Relaxed point defects in Sr3Ba3Lu2Ir2O12 (R32)

Each is one defect in a periodic cell, named by the atoms that it adds and removes. Nearby atoms may have rearranged, and its site needn't be the most stable one. Unless it was free, the lattice is the bulk crystal's, which may come from another functional.

Lu in place of one O atom (Ba9Ir6Lu7O35Sr9, charge +3), loosely relaxed in r2SCAN:
66
Lattice="5.01 -8.6776 0 -5.01 -8.6776 0 0 0 -11.4562" pbc="T T T"
Sr 3.163 -11.832 -11.429
Lu 4.61 -8.654 -11.419
O 0.717 -13.03 -11.228
O -1.571 -11.46 -11.02
O 1.13 -10.388 -11.023
Sr -0.644 -8.873 -10.833
O -3.379 -8.808 -10.704
Ir -0.081 -5.887 -10.506
O -0.751 -15.785 -9.861
O 3.961 -10.033 -9.861
Ba -3.188 -6.138 -9.581
Ba 1.287 -2.879 -9.584
Lu 0.045 -11.695 -9.523
Ba 1.937 -8.295 -9.345
O 1.536 -5.556 -9.244
O -1.055 -4.483 -9.22
O -0.709 -7.314 -9.04
Ir -4.982 -8.674 -8.612
O 0.595 -10.131 -8.056
O 0.903 -12.936 -7.976
O -1.612 -11.779 -8.018
Sr -1.321 -14.399 -7.602
Sr 3.171 -11.32 -7.639
Lu -0.041 -5.735 -7.635
Sr -1.822 -9.007 -7.526
O 3.54 -8.529 -7.306
O -4.037 -7.404 -7.291
O 0.697 -1.452 -7.303
Ir -0.025 -11.58 -6.683
O -0.987 -7.103 -6.155
O 1.642 -5.953 -6.164
O -0.687 -4.232 -6.11
Ba 1.842 -14.124 -5.764
Ba 1.349 -8.676 -5.809
Ba 1.823 -3.204 -5.713
Lu -4.979 -8.696 -5.648
O -0.964 -10.18 -5.377
O -0.669 -13.067 -5.293
O 1.597 -11.402 -5.34
Ir -0.006 -5.783 -4.808
O 3.374 -8.903 -4.309
O 0.721 -15.882 -4.162
O -3.946 -9.928 -4.106
Sr -1.806 -8.276 -4.149
Lu -0.077 -11.513 -3.869
Sr 3.125 -6.095 -3.858
Sr -1.389 -2.827 -3.859
O 0.635 -7.294 -3.535
O -1.595 -5.623 -3.457
O 0.956 -4.567 -3.451
Ir -4.778 -8.605 -2.708
O 1.554 -11.596 -2.368
O -1.061 -12.762 -2.312
Ba 1.176 -14.21 -2.098
Ba 1.862 -8.971 -2.026
Ba -3.303 -11.417 -1.9
O -1.042 -9.727 -1.908
Lu -0.019 -5.913 -1.94
O 4.034 -7.252 -1.561
O -0.692 -1.479 -1.528
Lu -2.586 -8.39 -1.173
Ir -0.041 -11.486 -0.937
O -1.671 -6.548 -0.505
O 0.495 -4.429 -0.386
O 1.013 -7.15 -0.301
Sr 3.122 -5.472 -0.004

Lu in place of one O atom (Ba9Ir6Lu7O35Sr9, charge -1), loosely relaxed in r2SCAN:
66
Lattice="5.01 -8.6776 0 -5.01 -8.6776 0 0 0 -11.4562" pbc="T T T"
Sr -1.722 -14.217 -11.352
Sr -1.77 -3.099 -11.394
Lu -4.898 -8.673 -11.316
O -1.518 -11.539 -11.056
O 1.118 -10.426 -11.045
Sr -0.989 -8.997 -10.919
O 0.683 -13.504 -10.797
Ir -0.002 -5.886 -10.539
O 4.092 -10.07 -9.851
O -0.652 -15.894 -9.786
O -3.317 -8.976 -9.693
Lu 0.119 -11.827 -9.61
Ba 1.328 -2.948 -9.565
Ba 1.961 -8.409 -9.537
Ba -3.065 -6.273 -9.354
O 1.645 -5.617 -9.239
O -0.986 -4.475 -9.224
O -0.533 -7.372 -9.103
Ir -0.004 -0.058 -8.457
O -1.579 -11.854 -8.085
O 0.647 -10.193 -8.115
O 1 -12.954 -7.906
Sr -1.779 -9.109 -7.722
Lu 0.012 -5.729 -7.681
Sr -1.317 -14.474 -7.639
Sr 3.133 -11.292 -7.617
O 3.334 -8.465 -7.256
O 0.547 -1.54 -7.151
O -4.086 -7.459 -7.089
Ir -0.033 -11.59 -6.725
O -0.975 -7.031 -6.271
O 1.638 -5.862 -6.163
O -0.771 -4.259 -6.134
Ba 1.217 -8.63 -5.793
Ba 1.799 -3.192 -5.704
Ba 1.755 -14.018 -5.634
O -1.076 -10.187 -5.592
Lu 4.801 -8.713 -5.6
O -0.728 -12.957 -5.286
O 1.535 -11.332 -5.349
Ir -0.016 -5.744 -4.813
Sr -2.201 -8.3 -4.68
O 3.157 -9.078 -4.324
O 0.436 -15.775 -4.201
O -4.091 -9.92 -4.138
Lu -0.139 -11.26 -3.806
Sr 3.191 -5.959 -3.842
Sr -1.383 -2.783 -3.846
O 0.927 -7.076 -3.508
O 0.828 -4.399 -3.485
O -1.614 -5.73 -3.422
O -1.133 -9.379 -2.858
Ir -4.77 -8.537 -2.694
O -1.024 -12.731 -2.416
O 1.626 -11.548 -2.431
Ba 1.935 -8.931 -1.961
Lu 0.063 -5.821 -1.962
Ba 1.155 -14.082 -1.857
Ba -3.151 -11.276 -1.861
Lu -2.328 -8.025 -1.86
O -0.812 -15.938 -1.386
O -0.565 -1.411 -1.41
Ir 0.034 -11.49 -1.021
O -1.559 -6.423 -0.482
O 1.041 -7.117 -0.355
O 0.537 -4.361 -0.389

Lu in place of one O atom (Ba9Ir6Lu7O35Sr9, charge -3), loosely relaxed in r2SCAN:
66
Lattice="5.01 -8.6776 0 -5.01 -8.6776 0 0 0 -11.4562" pbc="T T T"
Sr 3.044 -11.738 -11.324
Lu -4.894 -8.781 -11.337
Sr 3.179 -5.697 -11.213
O 0.841 -10.27 -11.054
O -1.644 -11.888 -11.013
Sr -1.065 -8.667 -10.965
O 1.013 -13.198 -10.904
Ir -0.244 -5.78 -10.528
O -0.545 -15.878 -9.8
O 4.043 -10.01 -9.797
O -3.319 -8.902 -9.687
Lu 0.043 -11.735 -9.62
Ba 1.937 -8.316 -9.463
Ba 1.296 -2.949 -9.526
Ba -3.076 -6.174 -9.323
O -1.046 -4.378 -9.118
O -0.545 -7.292 -9.035
O 1.999 -5.584 -8.91
Ir -4.983 -8.692 -8.423
O -1.601 -11.634 -8.068
O 0.696 -10.15 -8.093
O 0.93 -12.921 -7.955
Sr -1.79 -9.021 -7.7
Lu 0.147 -5.671 -7.731
Sr 3.15 -11.243 -7.573
Sr -1.243 -14.486 -7.461
O 3.393 -8.418 -7.161
O 0.53 -1.531 -7.115
O -3.979 -7.49 -7.034
Ir -0.042 -11.538 -6.742
O -0.871 -6.977 -6.313
O -0.736 -4.218 -6.15
O 1.688 -5.864 -6.036
Ba 1.767 -13.974 -5.713
Ba -3.183 -11.833 -5.663
O -1.132 -10.164 -5.657
Ba 1.216 -8.641 -5.671
Lu 4.91 -8.745 -5.527
O -0.742 -12.979 -5.347
O 1.55 -11.374 -5.333
Ir -0.002 -5.665 -4.83
Sr -1.998 -7.988 -4.584
O 3.24 -9.172 -4.318
O 0.504 -15.783 -4.131
O -3.75 -9.809 -3.988
Lu -0.115 -11.34 -3.837
Sr 3.207 -5.973 -3.808
Sr -1.457 -2.846 -3.705
O -1.695 -5.43 -3.571
O 0.996 -6.942 -3.48
O 0.737 -4.348 -3.506
O -0.474 -9.307 -3.315
Ir -4.871 -8.595 -2.658
O -1.043 -12.831 -2.41
O 1.494 -11.569 -2.326
Lu -2.289 -9.16 -2.135
Lu -0.188 -5.977 -1.966
Ba 1.823 -8.909 -1.929
Ba 1.231 -14.333 -1.837
Ba 1.65 -3.034 -1.652
O -1.761 -7.332 -1.506
O -0.713 -1.461 -1.41
O 4.115 -7.331 -1.332
Ir -0.197 -11.494 -1.013
O 0.035 -4.35 -0.476
O 0.926 -7.01 -0.308

Lu in place of one O atom (Ba9Ir6Lu7O35Sr9, charge +2, atomic moments summing to 0.7 μB), loosely relaxed in r2SCAN:
66
Lattice="5.01 -8.6776 0 -5.01 -8.6776 0 0 0 -11.4562" pbc="T T T"
Sr 3.163 -5.535 -11.453
Sr 3.171 -11.758 -11.419
Lu 4.987 -8.67 -11.326
O 0.75 -13.031 -11.199
O -1.585 -11.53 -11.044
O 1.024 -10.349 -11.041
Sr -0.967 -8.946 -10.747
Ir -0.085 -5.9 -10.534
O -0.691 -15.803 -9.86
O 4.019 -10.012 -9.883
O -3.335 -8.875 -9.855
Ba 1.273 -2.919 -9.558
Lu 0.032 -11.712 -9.528
Ba 1.932 -8.345 -9.478
Ba -3.168 -6.134 -9.542
O 1.558 -5.583 -9.282
O -1.056 -4.478 -9.227
O -0.649 -7.322 -9.053
Ir 0.001 -17.35 -8.531
O 0.573 -10.14 -8.087
O 0.891 -12.947 -7.98
O -1.631 -11.786 -8.028
Lu -0.025 -5.72 -7.668
Sr -1.35 -14.458 -7.623
Sr 3.168 -11.272 -7.631
Sr -1.932 -9.013 -7.617
O 3.411 -8.473 -7.262
O -4.069 -7.408 -7.2
O 0.604 -1.474 -7.228
Ir -0.046 -11.58 -6.698
O -1.012 -7.038 -6.236
O 1.63 -5.923 -6.162
O -0.707 -4.217 -6.125
Ba 1.8 -14.07 -5.755
Ba 1.29 -8.659 -5.826
Ba 1.812 -3.196 -5.71
Lu 4.937 -8.693 -5.624
O -1.002 -10.191 -5.44
O -0.698 -13.037 -5.288
O 1.574 -11.375 -5.344
Ir -0.025 -5.761 -4.828
Sr -1.908 -8.249 -4.436
O 3.293 -8.92 -4.277
O 0.659 -15.858 -4.167
O -3.956 -9.919 -4.122
Sr 3.132 -6.077 -3.87
Sr -1.403 -2.803 -3.861
Lu -0.086 -11.456 -3.848
O 0.625 -7.274 -3.539
O -1.617 -5.575 -3.483
O 0.947 -4.558 -3.469
Ir -4.713 -8.6 -2.68
O 1.586 -11.582 -2.354
O -1.023 -12.816 -2.337
O -0.899 -9.902 -2.155
Ba 1.194 -14.218 -2.067
Ba 1.927 -8.937 -1.952
Lu -0.029 -5.886 -1.968
Ba -3.266 -11.43 -1.881
Lu -2.256 -8.32 -1.663
O 4.181 -7.295 -1.44
O -0.58 -1.435 -1.449
Ir -0.024 -11.529 -0.954
O -1.66 -6.62 -0.477
O 0.434 -4.406 -0.405
O 1.003 -7.118 -0.346

Lu in place of one O atom (Ba9Ir6Lu7O35Sr9, charge -2, atomic moments summing to 0.6 μB), loosely relaxed in r2SCAN:
66
Lattice="5.01 -8.6776 0 -5.01 -8.6776 0 0 0 -11.4562" pbc="T T T"
Sr 3.001 -11.741 -11.321
Lu -4.935 -8.749 -11.325
Sr 3.209 -5.656 -11.236
O 0.802 -10.243 -11.058
O -1.705 -11.802 -11.019
Sr -1.083 -8.618 -10.957
O 0.899 -13.199 -10.934
Ir -0.274 -5.779 -10.528
O -0.58 -15.884 -9.808
O 4.024 -9.988 -9.816
O -3.315 -8.894 -9.758
Lu 0.005 -11.705 -9.618
Ba 1.266 -2.96 -9.488
Ba 1.913 -8.296 -9.449
Ba -3.112 -6.152 -9.333
O -1.079 -4.384 -9.117
O -0.57 -7.284 -9.022
O 1.955 -5.56 -8.928
Ir -4.981 -8.693 -8.441
O -1.611 -11.645 -8.059
O 0.681 -10.142 -8.087
O 0.925 -12.907 -7.977
Sr -1.816 -9.017 -7.67
Lu 0.12 -5.668 -7.718
Sr 3.139 -11.228 -7.573
Sr -1.269 -14.475 -7.477
O 3.433 -8.438 -7.158
O -3.992 -7.479 -7.055
O 0.564 -1.518 -7.125
Ir -0.042 -11.542 -6.747
O -0.882 -6.969 -6.286
O -0.731 -4.204 -6.14
O 1.683 -5.87 -6.038
Ba 1.776 -13.979 -5.744
Ba -3.171 -11.84 -5.656
Ba 1.226 -8.64 -5.661
O -1.132 -10.182 -5.648
Lu 4.957 -8.749 -5.519
O -0.727 -13.007 -5.358
O 1.569 -11.381 -5.346
Ir 0.007 -5.653 -4.819
Sr -1.971 -7.901 -4.499
O 3.289 -9.144 -4.3
O 0.573 -15.823 -4.088
Lu -0.088 -11.386 -3.868
O -3.642 -9.813 -3.934
Sr 3.227 -5.993 -3.806
Sr -1.483 -2.857 -3.715
O -1.693 -5.413 -3.56
O 1.007 -6.93 -3.473
O 0.745 -4.343 -3.492
O -0.369 -9.323 -3.381
Ir -4.826 -8.648 -2.624
O -1.074 -12.828 -2.389
O 1.47 -11.579 -2.299
Lu -2.092 -9.328 -2.194
Lu -0.184 -5.984 -1.958
Ba 1.844 -8.91 -1.926
Ba 1.257 -14.373 -1.827
O -1.695 -7.443 -1.611
Ba 1.552 -3.024 -1.645
O -0.682 -1.485 -1.382
O 4.117 -7.35 -1.343
Ir -0.252 -11.45 -1.02
O -0.015 -4.35 -0.473
O 0.935 -6.989 -0.298

Lu in place of one Ba atom (Ba8Ir6Lu7O36Sr9, charge +1), loosely relaxed in r2SCAN:
66
Lattice="5.01 -8.6776 0 -5.01 -8.6776 0 0 0 -11.4562" pbc="T T T"
Sr -1.844 -3.196 -11.455
O 0.64 -13.008 -11.059
O -1.59 -11.382 -11.063
O 0.922 -10.248 -11.068
Ir -0.011 -5.794 -10.521
O -0.72 -15.835 -9.931
O 4.006 -10.029 -9.937
O -3.444 -8.828 -9.908
Ba 1.83 -8.341 -9.553
Lu 0.026 -11.524 -9.51
Ba -3.18 -6.085 -9.546
Ba 1.299 -2.894 -9.541
O -0.72 -7.305 -9.186
O 1.646 -5.595 -9.151
O -0.971 -4.469 -9.17
Ir 4.939 -8.68 -8.587
O 0.985 -12.793 -7.973
O -1.561 -11.707 -7.96
O 0.682 -9.937 -7.841
Sr -1.326 -14.466 -7.653
Lu 0.019 -5.847 -7.668
Sr 3.203 -11.283 -7.646
Sr -1.802 -8.966 -7.617
O -4.151 -7.343 -7.265
O 0.619 -1.47 -7.27
O 3.267 -8.568 -7.171
Ir 0.048 -11.471 -6.634
O -0.807 -7.284 -6.132
O 1.694 -6.302 -6.11
O -0.636 -4.327 -6.146
Ba 1.854 -14.137 -5.738
Lu 1.44 -8.674 -5.735
Lu 4.964 -8.679 -5.734
Ba 1.855 -3.215 -5.728
O 1.688 -11.044 -5.354
O -0.635 -13.031 -5.322
O -0.824 -10.082 -5.334
Ir 0.05 -5.886 -4.833
O 3.269 -8.783 -4.295
O 0.62 -15.886 -4.198
O -4.153 -10.012 -4.201
Lu 0.017 -11.507 -3.798
Sr -1.802 -8.393 -3.849
Sr 3.203 -6.071 -3.819
Sr -1.327 -2.887 -3.816
O 0.686 -7.417 -3.626
O -1.561 -5.654 -3.508
O 0.978 -4.557 -3.494
Ir 4.938 -8.675 -2.88
O -0.972 -12.885 -2.297
O 1.647 -11.76 -2.314
O -0.719 -10.049 -2.281
Lu 0.028 -5.834 -1.957
Ba 1.298 -14.461 -1.924
Ba -3.178 -11.268 -1.924
Ba 1.83 -9.012 -1.913
O -3.445 -8.527 -1.559
O 4.006 -7.325 -1.53
O -0.72 -1.521 -1.537
Ir -0.011 -11.56 -0.946
O 0.923 -7.106 -0.398
O -1.589 -5.97 -0.406
O 0.641 -4.346 -0.408
Sr -1.842 -14.159 -0.012
Sr -1.375 -8.676 -0.006
Lu 4.954 -8.677 -0.006

Lu in place of one Sr atom (Ba9Ir6Lu7O36Sr8, charge +1), loosely relaxed in r2SCAN:
66
Lattice="5.01 -8.6776 0 -5.01 -8.6776 0 0 0 -11.4562" pbc="T T T"
Sr 3.162 -11.796 -11.437
O 0.618 -12.99 -11.081
O -1.59 -10.995 -11.086
O 0.996 -10.24 -11.095
Ir -0.015 -5.859 -10.526
O -3.294 -8.809 -10.037
O -0.683 -15.831 -9.947
O 4.06 -10.025 -9.939
Ba 1.296 -2.904 -9.552
Lu 0.003 -11.507 -9.536
Ba 1.846 -8.362 -9.542
Ba -3.185 -6.056 -9.532
O -0.704 -7.401 -9.253
O 1.626 -5.574 -9.198
O -1.008 -4.49 -9.197
Ir -4.976 -8.665 -8.619
O 0.939 -12.835 -7.99
O -1.587 -11.739 -8.006
O 0.677 -10.101 -7.974
Sr -1.344 -14.436 -7.652
Lu -0.022 -5.805 -7.674
Sr 3.172 -11.297 -7.648
Sr -1.812 -8.982 -7.627
O 3.471 -8.53 -7.298
O -4.055 -7.362 -7.289
O 0.704 -1.447 -7.299
Ir 0.002 -11.559 -6.647
O -0.967 -7.14 -6.157
O 1.643 -5.964 -6.165
O -0.674 -4.281 -6.165
Ba 1.851 -14.138 -5.73
Lu -4.961 -8.675 -5.732
Ba 1.345 -8.675 -5.729
Ba 1.849 -3.21 -5.737
O -0.674 -13.065 -5.294
O 1.641 -11.387 -5.293
O -0.967 -10.207 -5.304
Ir 0.001 -5.79 -4.814
O 0.71 -15.902 -4.166
O -4.059 -9.99 -4.176
O 3.472 -8.812 -4.166
Lu -0.023 -11.536 -3.786
Sr -1.813 -8.366 -3.839
Sr 3.173 -6.053 -3.814
Sr -1.344 -2.911 -3.81
O 0.672 -7.25 -3.488
O -1.588 -5.605 -3.455
O 0.942 -4.517 -3.472
Ir -4.974 -8.683 -2.846
O -1 -12.864 -2.266
O 1.626 -11.764 -2.261
O -0.717 -9.943 -2.196
Ba 1.299 -14.446 -1.905
Ba -3.191 -11.298 -1.936
Ba 1.846 -8.979 -1.923
Lu 0.006 -5.843 -1.924
O 4.066 -7.321 -1.528
O -0.686 -1.514 -1.518
O -3.296 -8.547 -1.428
Ir -0.018 -11.489 -0.936
O 1.04 -7.076 -0.37
O -1.576 -6.395 -0.379
O 0.586 -4.344 -0.382
Lu -1.622 -8.691 -0.008
Lu 4.973 -8.672 -0.004
Sr 3.167 -5.548 -0.028

Ir in place of one O atom (Ba9Ir7Lu6O35Sr9, charge +1, atomic moments summing to 1.9 μB), relaxed in r2SCAN:
66
Lattice="5.01 -8.6776 0 -5.01 -8.6776 0 0 0 -11.4562" pbc="T T T"
Sr -1.353 -8.684 -11.432
Sr -1.826 -3.193 -11.403
O 0.631 -13.072 -11.076
O -1.588 -11.408 -11.069
O 0.963 -10.33 -11.055
Ir 0.009 -5.761 -10.467
O -0.648 -15.821 -10.034
O 4.08 -9.992 -9.988
O -3.327 -8.849 -9.978
Ba 1.879 -8.355 -9.578
Ba 1.339 -2.881 -9.554
Lu 0.019 -11.587 -9.524
Ba -3.144 -6.065 -9.546
O -0.964 -4.377 -9.155
O -0.652 -7.27 -9.114
O 1.664 -5.587 -9.138
Ir -4.98 -8.629 -8.685
O 0.68 -10.093 -8.042
O 0.996 -12.82 -7.949
O -1.539 -11.733 -7.924
Sr -1.883 -8.937 -7.698
Sr -1.341 -14.419 -7.642
Sr 3.21 -11.211 -7.566
Lu -0.032 -5.689 -7.648
O 3.451 -8.368 -7.366
O 0.715 -1.427 -7.353
O -4.026 -7.328 -7.339
Ir 0.055 -11.49 -6.636
O -1.071 -7.031 -6.144
O 1.634 -5.837 -6.124
O -0.712 -4.25 -6.064
Ba 1.102 -8.453 -6.042
Lu -4.942 -8.659 -5.864
Ba 1.804 -14.127 -5.707
Ba -3.155 -11.827 -5.704
O -0.639 -12.986 -5.294
O 1.761 -11.171 -5.26
O -0.94 -10.164 -5.331
Ir -0.01 -5.801 -4.777
Ir 3.008 -9.614 -4.402
O 0.456 -15.901 -4.197
O -3.927 -9.843 -4.195
Lu 0.043 -11.504 -3.773
Sr -1.808 -8.402 -3.778
Sr 3.134 -6.024 -3.829
O 0.683 -7.279 -3.476
Sr -1.227 -3.353 -3.541
O -1.606 -5.801 -3.422
O 0.983 -4.555 -3.417
Ir 4.817 -8.761 -3.006
O -0.968 -12.917 -2.298
O -0.687 -10.071 -2.253
O 1.657 -11.846 -2.245
Ba 1.286 -14.518 -1.875
Ba -3.132 -11.246 -1.893
Lu 0.031 -5.868 -1.873
Ba 1.76 -9.027 -1.773
O 3.966 -7.429 -1.634
O -3.332 -8.498 -1.524
O -0.653 -1.55 -1.546
Ir -0.001 -11.612 -0.938
O 0.654 -4.328 -0.378
O 0.942 -7.085 -0.308
O -1.579 -5.945 -0.348
Lu -4.974 -8.682 -0.068
Sr -1.837 -14.155 -0.008

Ir in place of one O atom (Ba9Ir7Lu6O35Sr9, charge -1), loosely relaxed in r2SCAN:
66
Lattice="5.01 -8.6776 0 -5.01 -8.6776 0 0 0 -11.4562" pbc="T T T"
Sr -1.325 -8.688 -11.428
Sr -1.828 -3.166 -11.403
O 0.626 -13.079 -11.087
O -1.596 -11.397 -11.087
O 0.97 -10.331 -11.07
Ir 0.005 -5.761 -10.471
O -0.637 -15.807 -10
O 4.072 -9.977 -9.975
O -3.308 -8.86 -9.946
Ba 1.891 -8.362 -9.605
Ba -3.149 -6.078 -9.55
Ba 1.304 -2.871 -9.558
Lu 0.002 -11.595 -9.541
O -0.662 -7.276 -9.12
O 1.658 -5.598 -9.14
O -0.969 -4.39 -9.139
Ir -4.978 -8.626 -8.657
O 0.674 -10.116 -8.071
O 0.93 -12.872 -7.98
O -1.6 -11.719 -7.99
Sr -1.909 -8.932 -7.658
Sr -1.342 -14.431 -7.643
Lu -0.027 -5.712 -7.636
Sr 3.202 -11.189 -7.469
O 3.439 -8.326 -7.394
O -4.032 -7.348 -7.309
O 0.687 -1.429 -7.323
Ir 0.008 -11.524 -6.675
Ba 1.13 -8.481 -6.052
O -1.085 -7.023 -6.128
O 1.637 -5.839 -6.122
O -0.686 -4.255 -6.076
Lu -0.004 -0.007 -5.764
Ba 1.802 -14.128 -5.71
Ba -3.147 -11.827 -5.698
O -0.951 -10.173 -5.352
O -0.667 -12.999 -5.309
O 1.701 -11.337 -5.342
Ir -0.008 -5.793 -4.771
Ir 2.94 -9.623 -4.428
O 0.512 -15.851 -4.224
O -3.905 -9.871 -4.197
Lu 0.072 -11.491 -3.808
Sr -1.827 -8.401 -3.794
Sr 3.162 -6.083 -3.824
Sr -1.204 -3.26 -3.574
O 0.655 -7.267 -3.46
O -1.603 -5.766 -3.423
O 1 -4.552 -3.415
Ir 4.917 -8.709 -2.93
O -0.96 -12.903 -2.321
O -0.666 -10.064 -2.268
O 1.668 -11.857 -2.239
Ba 1.276 -14.526 -1.905
Ba -3.127 -11.22 -1.916
Lu 0.025 -5.849 -1.88
Ba 1.835 -9.02 -1.839
O -3.253 -8.468 -1.453
O 3.97 -7.364 -1.535
O -0.626 -1.562 -1.488
Ir 0.004 -11.61 -0.954
O 0.675 -4.331 -0.372
O 0.924 -7.091 -0.321
O -1.584 -5.91 -0.35
Lu -4.961 -8.672 -0.069
Sr -1.822 -14.174 -0.025

Ir in place of one O atom (Ba9Ir7Lu6O35Sr9, charge -3), loosely relaxed in r2SCAN:
66
Lattice="5.01 -8.6776 0 -5.01 -8.6776 0 0 0 -11.4562" pbc="T T T"
O 0.601 -13.063 -11.139
O -1.57 -11.503 -11.125
O 1.035 -10.348 -11.13
Sr -1.136 -8.895 -10.989
Ir 0.037 -5.689 -10.459
O -0.661 -15.82 -9.892
O 4.052 -10.002 -9.895
O -3.332 -8.906 -9.749
Ba -3.106 -6.141 -9.711
Lu 0.022 -11.623 -9.581
Ba 1.899 -8.354 -9.568
Ba 1.322 -2.881 -9.577
O -0.665 -7.228 -9.083
O 1.691 -5.66 -9.116
O -0.932 -4.374 -9.101
Ir 5.004 -8.676 -8.553
O 0.944 -12.95 -8.059
O -1.6 -11.782 -8.041
O 0.755 -10.19 -8.048
Sr -1.305 -14.492 -7.642
Sr 3.197 -11.267 -7.623
Sr -1.912 -8.947 -7.593
Lu 0.017 -5.74 -7.619
O 3.373 -8.447 -7.29
O -4.07 -7.399 -7.236
O 0.622 -1.478 -7.234
Ir 0.011 -11.631 -6.736
O -0.996 -7.088 -6.156
O 1.671 -5.955 -6.121
O -0.672 -4.219 -6.115
Ba 1.251 -8.682 -5.836
Ba -3.167 -5.506 -5.753
Lu 4.922 -8.687 -5.654
Ba 1.842 -3.206 -5.697
O -0.716 -13.129 -5.406
O 1.66 -11.459 -5.42
O -0.961 -10.28 -5.428
Ir 0.003 -5.746 -4.793
O 3.196 -8.986 -4.387
O 0.474 -15.829 -4.215
O -4.132 -9.995 -4.18
Lu 0.033 -11.63 -3.899
Sr -1.666 -8.384 -3.911
Sr 3.123 -6.121 -3.807
Sr -1.332 -2.834 -3.818
O 0.666 -7.227 -3.514
O -1.599 -5.481 -3.531
O 0.921 -4.524 -3.424
Ir 4.961 -8.661 -2.801
O -0.601 -10.164 -2.483
O -1.002 -12.908 -2.364
O 1.669 -11.676 -2.362
Ba 1.296 -14.365 -2.013
Ba 1.805 -8.947 -1.953
Ba -3.138 -11.236 -1.927
Lu -0.148 -5.894 -1.832
O 3.955 -7.323 -1.478
O -0.691 -1.487 -1.462
Ir -2.76 -8.184 -1.441
Ir 0.013 -11.588 -1.033
O 1.022 -7.014 -0.288
O -1.572 -5.366 -0.28
O 0.803 -4.341 -0.346
Sr 3.172 -11.704 -0.003
Lu -4.972 -8.618 0.001
Sr 3.165 -5.495 -0.038

Ir in place of one O atom (Ba9Ir7Lu6O35Sr9, charge -2, atomic moments summing to 0.7 μB), loosely relaxed in r2SCAN:
66
Lattice="5.01 -8.6776 0 -5.01 -8.6776 0 0 0 -11.4562" pbc="T T T"
Lu 0.006 -17.311 -11.443
O 0.61 -13.066 -11.137
O -1.558 -11.468 -11.103
O 1.03 -10.347 -11.107
Sr -1.102 -8.866 -11.053
Ir 0.027 -5.715 -10.471
O -0.67 -15.827 -9.894
O 4.046 -10.015 -9.896
O -3.323 -8.919 -9.762
Ba -3.122 -6.149 -9.693
Lu 0.033 -11.644 -9.57
Ba 1.903 -8.354 -9.554
Ba 1.317 -2.89 -9.572
O -0.67 -7.25 -9.099
O 1.685 -5.66 -9.126
O -0.939 -4.393 -9.119
Ir 0 -0.007 -8.555
O 0.706 -10.159 -8.057
O 0.942 -12.945 -8.044
O -1.597 -11.757 -8.04
Sr -1.311 -14.489 -7.641
Sr 3.195 -11.278 -7.637
Sr -1.907 -8.943 -7.585
Lu 0.015 -5.752 -7.627
O 3.382 -8.463 -7.279
O -4.054 -7.406 -7.244
O 0.628 -1.481 -7.24
Ir 0.007 -11.612 -6.729
O -0.986 -7.094 -6.148
O 1.671 -5.954 -6.122
O -0.669 -4.229 -6.122
Ba 1.268 -8.68 -5.809
Ba -3.167 -5.496 -5.751
Lu 4.945 -8.683 -5.67
Ba 1.844 -3.201 -5.703
O -0.702 -13.111 -5.395
O 1.66 -11.44 -5.41
O -0.96 -10.263 -5.417
Ir 0.003 -5.75 -4.795
O 3.246 -8.957 -4.322
O 0.486 -15.826 -4.22
O -4.111 -9.981 -4.187
Lu 0.029 -11.604 -3.886
Sr -1.689 -8.378 -3.925
Sr 3.135 -6.1 -3.814
Sr -1.331 -2.838 -3.822
O 0.651 -7.232 -3.496
O -1.596 -5.508 -3.519
O 0.923 -4.506 -3.431
Ir 4.971 -8.656 -2.825
O -1.002 -12.889 -2.356
O 1.669 -11.678 -2.355
O -0.596 -10.126 -2.444
Ba 1.276 -14.34 -2.017
Ba -3.131 -11.227 -1.92
Ba 1.828 -8.96 -1.948
Lu -0.09 -5.834 -1.87
O 3.95 -7.323 -1.493
O -0.692 -1.492 -1.477
Ir -2.856 -8.187 -1.43
Ir 0.018 -11.578 -1.018
O 0.789 -4.349 -0.356
O 0.956 -7.059 -0.317
O -1.575 -5.476 -0.314
Sr 3.178 -11.754 -0.005
Sr 3.167 -5.5 -0.03

Ir in place of one Ba atom (Ba8Ir7Lu6O36Sr9, charge +1), loosely relaxed in r2SCAN:
66
Lattice="5.01 -8.6776 0 -5.01 -8.6776 0 0 0 -11.4562" pbc="T T T"
O 0.657 -13.024 -11.057
O 0.956 -10.269 -11.061
O -1.554 -11.395 -11.047
Ir 0.011 -5.838 -10.483
O -0.696 -15.848 -9.957
O 4.039 -10.05 -9.94
O -3.438 -8.856 -9.942
Lu 0.078 -11.571 -9.537
Ba 1.849 -8.354 -9.523
Ba -3.15 -6.117 -9.534
Ba 1.371 -2.915 -9.549
O -0.668 -7.383 -9.159
O 1.665 -5.628 -9.151
O -0.927 -4.528 -9.168
Ir 4.991 -8.669 -8.618
O 1.008 -12.816 -7.961
O -1.489 -11.662 -7.98
Sr 3.334 -11.433 -7.788
Sr -1.366 -14.416 -7.618
O 1.047 -10.063 -7.627
Lu 0.03 -5.884 -7.596
Sr -1.734 -8.944 -7.516
O 3.38 -8.295 -7.268
O -4.052 -7.39 -7.299
O 0.693 -1.439 -7.325
Ir 0.04 -11.529 -6.603
O -1.055 -7.09 -6.083
O 1.64 -5.897 -6.088
O -0.709 -4.297 -6.141
Ir 2.276 -9.411 -5.953
Lu -4.975 -8.692 -5.753
Ba 1.821 -14.162 -5.712
Ba 1.815 -3.203 -5.741
O -0.719 -13.057 -5.349
O 1.612 -11.182 -5.339
O -1.02 -10.267 -5.34
Ir -0.022 -5.779 -4.787
O 3.275 -8.707 -4.281
O 0.658 -15.94 -4.19
O -4.173 -10.035 -4.2
Sr -1.641 -8.351 -3.905
Sr 3.027 -6.13 -3.906
Lu -0.074 -11.551 -3.765
Sr -1.296 -2.948 -3.825
O -1.614 -5.593 -3.46
O 0.919 -4.479 -3.461
O 0.617 -7.204 -3.432
Ir 4.943 -8.707 -2.898
O -0.996 -12.901 -2.273
O 1.621 -11.771 -2.346
O -0.725 -10.067 -2.266
Ba 1.789 -8.987 -1.994
Ba 1.281 -14.491 -1.929
Ba -3.188 -11.264 -1.906
Lu -0.017 -5.785 -1.893
O -3.47 -8.548 -1.577
O 3.996 -7.351 -1.554
O -0.74 -1.54 -1.563
Ir 0.001 -11.571 -0.944
O 0.946 -7.113 -0.384
O -1.605 -6.017 -0.352
O 0.647 -4.336 -0.331
Sr -1.353 -8.678 0.001
Lu 4.939 -8.695 -0.032
Sr 3.149 -5.523 -0.03
Sr -1.839 -3.202 -0.048
